Relaxed structures from a DFT study of Ta on Rh's site at the 1/2⟨110⟩ edge dislocation in Rh (Fm-3m)

They can include metastable forms and reference structures, such as a clean host or a free molecule. Learned potentials proposed many of the starting structures, and made any amorphous part.

The defect in the perfect supercell (Rh287Ta), relaxed in PBEsol with the first 48 atoms held:
288
Lattice="21.3903 0 0 10.6951 19.6482 0 0 0 9.2623" pbc="T T T"
Rh 5.348 6.549 0
Rh 8.021 6.549 0
Rh 10.695 6.549 0
Rh 13.369 6.549 0
Rh 9.358 2.183 0.772
Rh 17.38 8.733 0.772
Rh 20.053 8.733 0.772
Rh 22.727 8.733 0.772
Rh 20.053 15.282 0.772
Rh 8.021 4.366 1.544
Rh 10.695 4.366 1.544
Rh 18.717 10.916 1.544
Rh 21.39 10.916 1.544
Rh 9.358 0 2.316
Rh 6.685 6.549 2.316
Rh 9.358 6.549 2.316
Rh 12.032 6.549 2.316
Rh 20.053 13.099 2.316
Rh 16.043 8.733 3.087
Rh 18.717 8.733 3.087
Rh 21.39 8.733 3.087
Rh 24.064 8.733 3.087
Rh 9.358 4.366 3.859
Rh 20.053 10.916 3.859
Rh 5.348 6.549 4.631
Rh 8.021 6.549 4.631
Rh 10.695 6.549 4.631
Rh 13.369 6.549 4.631
Rh 9.358 2.183 5.403
Rh 17.38 8.733 5.403
Rh 20.053 8.733 5.403
Rh 22.727 8.733 5.403
Rh 20.053 15.282 5.403
Rh 8.021 4.366 6.175
Rh 10.695 4.366 6.175
Rh 18.717 10.916 6.175
Rh 21.39 10.916 6.175
Rh 9.358 0 6.947
Rh 6.685 6.549 6.947
Rh 9.358 6.549 6.947
Rh 12.032 6.549 6.947
Rh 20.053 13.099 6.947
Rh 16.043 8.733 7.719
Rh 18.717 8.733 7.719
Rh 21.39 8.733 7.719
Rh 24.064 8.733 7.719
Rh 9.358 4.366 8.49
Rh 20.053 10.916 8.49
Rh 0.002 0.006 0.001
Rh 2.676 0.002 0.001
Rh 5.351 0.002 0.002
Rh 8.023 0 0
Rh 10.693 0 0
Rh 13.365 0.003 0.002
Rh 16.039 0.002 0
Rh 18.713 0.005 0.001
Rh 16.043 6.552 0
Rh 18.717 6.551 0
Rh 21.39 6.551 0
Rh 24.065 6.552 0
Rh 8.021 13.095 0.001
Rh 10.694 13.096 0.002
Rh 16.044 13.098 -0.001
Rh 18.717 13.099 0
Rh 21.389 13.098 0
Rh 24.062 13.098 -0.001
Rh 1.351 2.208 0.778
Rh 4.015 2.185 0.773
Rh 6.686 2.184 0.773
Rh 12.03 2.184 0.773
Rh 14.701 2.185 0.773
Rh 17.364 2.208 0.778
Rh 20.053 2.187 0.77
Rh 6.684 8.73 0.772
Rh 9.358 8.731 0.772
Rh 12.033 8.73 0.773
Rh 14.706 8.731 0.772
Rh 25.401 8.732 0.772
Rh 9.357 15.278 0.776
Rh 12.031 15.282 0.771
Rh 14.706 15.283 0.769
Rh 17.381 15.281 0.771
Rh 22.725 15.281 0.771
Rh 25.4 15.283 0.769
Rh 28.075 15.281 0.771
Rh 2.676 4.369 1.544
Rh 5.349 4.367 1.544
Rh 13.367 4.367 1.544
Rh 16.04 4.369 1.544
Rh 18.717 4.372 1.542
Rh 21.39 4.372 1.542
Rh 8.02 10.911 1.545
Rh 10.696 10.911 1.545
Rh 13.369 10.915 1.544
Rh 16.044 10.915 1.543
Rh 24.063 10.915 1.543
Rh 26.737 10.915 1.544
Rh 10.696 17.466 1.546
Rh 13.372 17.466 1.543
Rh 16.048 17.465 1.547
Rh 18.718 17.465 1.544
Rh 21.388 17.465 1.544
Rh 24.058 17.465 1.547
Rh 26.734 17.467 1.543
Rh 29.408 17.465 1.545
Rh 1.34 0.003 2.313
Rh 4.011 0 2.315
Rh 6.686 0.001 2.316
Rh 12.03 0.001 2.316
Rh 14.705 0 2.314
Rh 17.376 0.004 2.313
Rh 20.053 -0.001 2.315
Rh 4.01 6.548 2.316
Rh 14.707 6.547 2.316
Rh 20.054 6.549 2.317
Rh 17.38 6.552 2.316
Rh 22.728 6.552 2.316
Rh 9.358 13.076 2.333
Rh 12.03 13.099 2.316
Rh 14.707 13.098 2.314
Rh 17.38 13.099 2.315
Rh 22.727 13.098 2.315
Rh 25.4 13.098 2.314
Rh 28.076 13.099 2.316
Rh 2.677 2.184 3.09
Rh 5.349 2.183 3.088
Rh 8.021 2.183 3.088
Rh 10.694 2.183 3.088
Rh 13.367 2.183 3.088
Rh 16.039 2.184 3.09
Rh 18.714 2.185 3.08
Rh 21.392 2.184 3.081
Rh 5.348 8.733 3.088
Rh 8.021 8.73 3.088
Rh 10.695 8.73 3.088
Rh 13.369 8.733 3.088
Rh 10.695 15.283 3.093
Rh 13.37 15.281 3.085
Rh 16.044 15.281 3.087
Rh 18.716 15.281 3.087
Rh 21.389 15.281 3.087
Rh 24.062 15.281 3.087
Rh 26.736 15.282 3.085
Rh 29.411 15.283 3.093
Rh 4.012 4.367 3.86
Rh 6.685 4.366 3.86
Rh 12.031 4.366 3.86
Rh 14.704 4.367 3.861
Rh 17.379 4.368 3.859
Rh 20.053 4.369 3.857
Rh 22.728 4.367 3.859
Rh 6.683 10.915 3.86
Rh 9.358 10.913 3.862
Rh 12.033 10.914 3.86
Rh 14.708 10.915 3.858
Rh 17.38 10.916 3.859
Rh 22.726 10.916 3.859
Rh 25.399 10.915 3.858
Rh 12.061 17.465 3.86
Rh 14.715 17.465 3.86
Rh 17.384 17.465 3.859
Rh 20.053 17.465 3.859
Rh 22.723 17.465 3.86
Rh 25.391 17.465 3.859
Rh 28.045 17.466 3.859
Rh 30.748 17.465 3.859
Rh 0 -0.001 4.626
Rh 2.675 0 4.634
Rh 5.35 0.001 4.632
Rh 8.022 0.001 4.632
Rh 10.695 0.001 4.632
Rh 13.367 0.001 4.632
Rh 16.041 0.001 4.634
Rh 18.716 -0.001 4.626
Rh 16.043 6.549 4.631
Rh 24.064 6.549 4.631
Rh 18.716 6.552 4.631
Rh 21.391 6.552 4.631
Rh 8.019 13.098 4.638
Rh 10.697 13.097 4.638
Rh 13.372 13.098 4.629
Rh 16.044 13.099 4.63
Rh 18.717 13.099 4.631
Rh 21.39 13.099 4.631
Rh 24.062 13.098 4.63
Rh 26.734 13.098 4.629
Rh 1.335 2.183 5.403
Rh 4.011 2.184 5.404
Rh 6.685 2.183 5.404
Rh 12.031 2.183 5.404
Rh 14.704 2.184 5.405
Rh 17.381 2.183 5.403
Rh 20.053 2.206 5.385
Rh 6.684 8.73 5.403
Rh 9.358 8.732 5.401
Rh 12.032 8.73 5.403
Rh 14.705 8.735 5.403
Rh 25.402 8.734 5.403
Rh 9.358 15.283 5.404
Rh 12.035 15.278 5.406
Rh 14.706 15.282 5.404
Rh 17.382 15.281 5.403
Rh 22.725 15.281 5.403
Rh 25.4 15.282 5.404
Rh 28.072 15.279 5.406
Rh 2.674 4.367 6.175
Rh 5.348 4.367 6.175
Rh 13.368 4.367 6.176
Rh 16.042 4.367 6.175
Rh 18.715 4.371 6.173
Rh 21.391 4.371 6.174
Rh 8.021 10.91 6.177
Rh 10.695 10.91 6.177
Rh 13.371 10.912 6.174
Rh 16.045 10.915 6.175
Rh 24.062 10.914 6.174
Rh 26.736 10.913 6.175
Rh 10.698 17.465 6.174
Rh 13.373 17.463 6.176
Rh 16.048 17.465 6.172
Rh 18.719 17.465 6.175
Rh 21.388 17.465 6.175
Rh 24.058 17.465 6.172
Rh 26.734 17.464 6.176
Rh 29.41 17.465 6.173
Rh 1.336 0.001 6.947
Rh 4.011 -0.001 6.95
Rh 6.686 0.001 6.947
Rh 12.03 0.001 6.947
Rh 14.705 -0.001 6.949
Rh 17.381 0 6.947
Rh 20.054 0.004 6.943
Rh 4.011 6.55 6.946
Rh 14.706 6.551 6.946
Rh 17.379 6.552 6.946
Rh 20.053 6.551 6.947
Rh 22.728 6.552 6.946
Rh 9.358 13.095 6.949
Rh 12.047 13.073 6.941
Rh 14.71 13.097 6.946
Rh 17.381 13.098 6.946
Rh 22.725 13.098 6.946
Rh 25.396 13.097 6.946
Rh 28.06 13.074 6.941
Rh 2.673 2.183 7.72
Rh 5.349 2.184 7.719
Rh 8.022 2.183 7.719
Rh 10.694 2.183 7.719
Rh 13.368 2.183 7.719
Rh 16.044 2.183 7.72
Rh 18.717 2.186 7.717
Rh 21.39 2.187 7.718
Rh 5.347 8.73 7.719
Rh 8.022 8.73 7.719
Rh 10.695 8.73 7.719
Rh 13.369 8.73 7.719
Rh 10.698 15.276 7.718
Rh 13.372 15.279 7.718
Rh 16.046 15.279 7.717
Rh 18.718 15.282 7.719
Rh 21.388 15.282 7.719
Rh 24.061 15.28 7.717
Rh 26.735 15.28 7.718
Rh 29.409 15.276 7.718
Rh 4.012 4.367 8.49
Rh 6.685 4.366 8.491
Rh 12.031 4.366 8.491
Rh 14.705 4.367 8.49
Rh 17.379 4.372 8.488
Rh 20.054 4.365 8.489
Rh 22.728 4.371 8.488
Rh 6.684 10.911 8.493
Rh 9.358 10.917 8.493
Rh 12.032 10.91 8.493
Rh 14.707 10.915 8.491
Rh 17.38 10.916 8.49
Rh 22.726 10.916 8.491
Rh 25.399 10.915 8.491
Rh 12.038 17.465 8.49
Rh 14.732 17.465 8.49
Rh 17.38 17.465 8.491
Rh 20.053 17.465 8.491
Rh 22.726 17.465 8.49
Rh 25.375 17.465 8.491
Rh 28.069 17.466 8.491
Ta 30.748 17.465 8.491
Rh 13.368 13.099 9.261
Rh 26.738 13.098 9.261
